Relaxed structures from a DFT study of these cases:
- cleavage on the (111) plane of BaF2 (Fm-3m); fluorite-type structure
- the (111) surface of BaF2 (Fm-3m); fluorite-type structure, cut between atomic planes 1.79 Å apart, with F outermost on both sides

They can include metastable forms, forms that only their symmetry keeps from distorting, and reference structures, such as a clean host or a free molecule. Many lattices were held, and may come from another functional. Learned potentials proposed many of the starting structures, and made any amorphous part.

A slab (5 Ba and 10 F atoms), relaxed in r2SCAN with the first 3 atoms held:
15
Lattice="4.3801 0 0 2.1901 3.7933 0 0 0 28.6" pbc="T T F"
F 4.38 2.529 13.403
Ba 0 0 14.297
F 2.19 1.265 15.191
F 2.199 3.792 6.36
Ba 2.198 1.263 7.161
F 4.389 2.528 8.068
F 2.197 1.261 9.805
Ba 4.387 2.527 10.718
F 2.196 3.791 11.613
F 4.374 0.003 16.98
Ba 2.184 1.267 17.876
F 4.373 2.533 18.789
F 2.181 1.266 20.525
Ba 4.372 2.531 21.433
F 4.371 0.002 22.234
